Relaxed crystal structures

Ga7SiCN7 (R3m), relaxed in r2SCAN:
{"group": "R3m", "cell": {"a": 6.34, "c": 15.524}, "sites": [["Si", "3a", 0, 0, 0], ["Ga", "3a", 0, 0, 0.502], ["Ga", "9b", 0.5053, 0.4947, 0.001], ["Ga", "9b", 0.4963, 0.5037, 0.4997], ["N", "3a", 0, 0, 0.1176], ["C", "3a", 0, 0, 0.6242], ["N", "9b", 0.4992, 0.5008, 0.1252], ["N", "9b", 0.4884, 0.5116, 0.6287]]}

Ga15Si2N15 (R3m), relaxed in r2SCAN:
{"group": "R3m", "cell": {"a": 12.862, "c": 7.915}, "sites": [["Si", "3a", 0, 0, 0.968], ["Si", "3a", 0, 0, 0.2421], ["Ga", "9b", 0.4983, 0.5017, -0.0005], ["Ga", "9b", 0.2398, 0.7602, 0.0053], ["Ga", "9b", 0.7495, 0.2505, -0.0105], ["Ga", "18c", 0.2496, 0.0047, -0.002], ["N", "9b", 0.4991, 0.5009, 0.2468], ["N", "9b", 0.2473, 0.7527, 0.2533], ["N", "9b", 0.7446, 0.2554, 0.2395], ["N", "18c", 0.259, 0.0021, 0.2458]]}

Ga8C3N4 (R-3m), relaxed in r2SCAN:
{"group": "R-3m", "cell": {"a": 3.272, "c": 57.969}, "sites": [["C", "3a", 0, 0, 0], ["C", "6c", 0, 0, 0.1914], ["Ga", "6c", 0, 0, 0.3155], ["Ga", "6c", 0, 0, 0.0625], ["Ga", "6c", 0, 0, 0.2259], ["Ga", "6c", 0, 0, 0.1483], ["N", "6c", 0, 0, 0.2827], ["N", "6c", 0, 0, 0.0951]]}

GaN (Fm-3m), relaxed in LDA:
{"group": "Fm-3m", "cell": {"a": 4.181}, "sites": [["Ga", "4a", 0, 0, 0], ["N", "4b", 0.5, 0.5, 0.5]]}

GaN (P63/mmc), relaxed in r2SCAN:
{"group": "P6_3/mmc", "cell": {"a": 3.3, "c": 4.753}, "sites": [["Ga", "2c", "1/3", "2/3", 0.25], ["N", "2d", "1/3", "2/3", 0.75]]}
